Relaxed structures: Fd-3m C(111) on R-3 MgTiO3(0001)

4 cells of C(111) on 1 of MgTiO3(0001), with [1-10] along [1-210]; the film is strained by +0.2% and +0.2% in the plane and +0.1% along its normal. The learned potential PET-MAD placed the film on the substrate, for up to three pairs of terminations. DFT then relaxed up to 6 Å on each side of the interface, with the rest of the substrate held and the rest of the film rigid, and the same atoms of each slab alone.

The interface (C56H4Mg8O24Ti8), relaxed in r2SCAN+rVV10:
100
Lattice="5.0446 0 0 -2.5223 4.3688 0 0 0 48" pbc="T T F"
Mg 2.52 4.367 7.421
O 4.069 1.589 7.75
O 1.862 0.048 7.751
O 1.63 2.729 7.753
Ti -0.003 2.912 8.575
Ti 2.519 1.456 9.084
O 0.848 1.59 9.949
O -1.569 2.838 9.948
O 0.72 4.308 9.947
Mg 0 0.001 10.899
Mg 0 2.913 11.441
O 1.538 0.084 12.365
O 4.203 1.29 12.365
O 1.826 2.995 12.365
Ti 2.522 1.456 13.167
Ti 0 0 13.781
O 3.364 0.166 14.583
O 0.984 1.372 14.583
O 3.219 2.83 14.583
Mg 0 2.913 15.479
Mg 2.522 1.456 16.07
O -0.697 1.538 16.966
O 1.538 2.996 16.966
O -0.842 4.203 16.966
Ti 0 0 17.768
Ti 0 2.913 18.382
O 0.697 1.374 19.184
O -1.68 3.078 19.184
O 0.984 4.285 19.184
Mg 2.521 1.456 20.092
Mg 5.042 0 20.662
O 1.805 0.061 21.598
O 4.083 1.535 21.599
O 1.667 2.77 21.599
Ti -0.004 2.913 22.479
Ti 2.518 1.456 22.959
O 0.892 1.646 23.807
O -1.548 2.769 23.803
O 0.643 4.319 23.799
Mg 2.515 4.367 24.228
C 2.489 4.36 26.393
C 1.222 2.177 26.569
C 3.754 2.179 26.567
C -0.033 4.351 26.567
C -0.034 1.438 26.846
C 2.489 1.445 26.799
C -1.303 3.636 26.846
C 1.236 3.636 26.843
C -0.028 1.455 28.497
C 2.494 1.451 28.504
C -1.287 3.631 28.499
C 1.229 3.634 28.495
C 1.231 0.721 28.985
C 3.758 0.721 28.985
C -0.028 2.906 28.994
C 2.494 2.909 28.986
C 1.231 0.72 30.54
C 3.753 0.72 30.54
C -0.031 2.904 30.54
C 2.492 2.904 30.54
C 1.23 2.176 31.054
C 3.753 2.176 31.054
C -0.031 4.36 31.054
C 2.492 4.36 31.054
C 1.23 2.176 32.597
C 3.753 2.176 32.597
C -0.031 4.36 32.597
C 2.492 4.36 32.597
C -0.031 1.448 33.111
C 2.492 1.448 33.111
C -1.292 3.632 33.111
C 1.23 3.632 33.111
C -0.031 1.448 34.654
C 2.492 1.448 34.654
C -1.292 3.632 34.654
C 1.23 3.632 34.654
C 1.231 0.72 35.168
C 3.753 0.72 35.168
C -0.031 2.904 35.168
C 2.492 2.904 35.168
C 1.231 0.72 36.705
C 3.753 0.72 36.705
C -0.031 2.904 36.705
C 2.492 2.904 36.705
C 1.231 2.176 37.217
C 3.753 2.176 37.217
C -0.031 4.361 37.217
C 2.492 4.361 37.217
C 1.231 2.176 38.759
C 3.754 2.176 38.759
C -0.03 4.361 38.759
C 2.492 4.361 38.759
C -0.03 1.448 39.243
C 2.492 1.448 39.243
C -1.292 3.633 39.243
C 1.231 3.633 39.243
H -0.029 1.449 40.343
H 2.494 1.449 40.343
H -1.29 3.633 40.343
H 1.232 3.633 40.343

The strained slab of Fd-3m C(111) alone (C56H4), relaxed in r2SCAN+rVV10:
60
Lattice="5.0446 0 0 -2.5223 4.3688 0 0 0 28" pbc="T T F"
C 1.194 2.162 7.178
C 3.715 2.162 7.179
C -0.069 4.346 7.179
C 2.454 4.346 7.179
C -0.068 1.434 7.443
C 2.455 1.433 7.445
C -1.33 3.618 7.444
C 1.193 3.618 7.444
C -0.069 1.436 9.131
C 2.455 1.436 9.134
C -1.328 3.621 9.131
C 1.194 3.62 9.131
C 1.193 0.708 9.616
C 3.716 0.707 9.616
C -0.068 2.892 9.616
C 2.455 2.893 9.616
C 1.192 0.712 11.172
C 3.715 0.712 11.172
C -0.069 2.896 11.172
C 2.453 2.896 11.172
C 1.192 2.168 11.686
C 3.715 2.168 11.686
C -0.069 4.352 11.686
C 2.453 4.352 11.686
C 1.192 2.168 13.229
C 3.715 2.168 13.229
C -0.069 4.352 13.229
C 2.453 4.352 13.229
C -0.069 1.44 13.743
C 2.453 1.44 13.743
C -1.33 3.624 13.743
C 1.192 3.624 13.743
C -0.069 1.44 15.286
C 2.453 1.44 15.286
C -1.33 3.624 15.286
C 1.192 3.624 15.286
C 1.192 0.712 15.8
C 3.715 0.712 15.8
C -0.069 2.896 15.8
C 2.453 2.896 15.8
C 1.192 0.712 17.337
C 3.715 0.712 17.337
C -0.069 2.896 17.337
C 2.453 2.896 17.337
C 1.192 2.168 17.849
C 3.715 2.168 17.849
C -0.069 4.352 17.849
C 2.454 4.352 17.849
C 1.193 2.168 19.391
C 3.715 2.168 19.391
C -0.068 4.352 19.391
C 2.454 4.352 19.391
C -0.069 1.44 19.875
C 2.454 1.44 19.875
C -1.33 3.624 19.875
C 1.193 3.624 19.875
H -0.067 1.44 20.974
H 2.455 1.44 20.974
H -1.328 3.625 20.974
H 1.194 3.625 20.974
